Crystal record: Mn4Pd (I4/mmm)

Mn4Pd was modelled from V4Pd (Fmmm; itself a constructed crystal) by replacing V by Mn.

We optimised the atoms and lattice with plane-wave PBEsol, keeping the symmetry. For comparison we relaxed it with the machine-learned potential PET-OMat-S.

Computing times, on virtual CPUs of a shared AMD EPYC server
Method | k-points | One run
PBEsol | 14×14×14 | 2.4 min on 1 CPU
PET-OMat-S | n/a | under 1 s on 1 CPU
One run is the wall time to compute the 5-atom cell from scratch, at fixed geometry with those k-points, plus any analysis of its bands, orbitals and charges, which differs between methods.

The cell's proportions changed by 39% as it relaxed. The formation energy's elemental references include antiferromagnetic fcc Mn. The density of states is a broadened average over interpolated bands, and can be 20% or more from the value at the Fermi level itself. Bulk Mn4Pd was computed with parallel spins. At its relaxed geometry under PBEsol, the lower of two antiparallel starts ends about 95 meV per magnetic atom lower, so the moment, gap and stability given are not the ground state's.

Property | PBEsol | PET-OMat-S
Formation energy (eV/atom) | 0.063 | 0.017
Spin moment per atom (μB) | 0.46 | n/a
Volume per atom (Å³) | 11.37 | 11.95
Bulk modulus (GPa) | n/a | 53
Density of states at E_F (states/eV per atom) | 1.33 | n/a

It has no band gap in PBEsol, and the states at the Fermi level are mainly Mn d. r2SCAN in a DFT program has no result, as it relaxes the crystal to another structure. The hybrid HSE03 in a DFT program has no result, as its electronic state failed the program's own checks.

At 0 K, PET-OMat-S finds no imaginary vibration in a supercell of 80 atoms. In PBEsol it is unstable against its elements.

data_Mn4Pd
_symmetry_space_group_name_H-M 'I4/mmm'
_symmetry_Int_Tables_number 139
_cell_length_a 2.538
_cell_length_b 2.538
_cell_length_c 17.65
_cell_angle_alpha 90
_cell_angle_beta 90
_cell_angle_gamma 90
loop_
_atom_site_label
_atom_site_fract_x
_atom_site_fract_y
_atom_site_fract_z
Mn1 0 0 0.2035
Mn2 0 0 0.3895
Pd1 0 0 0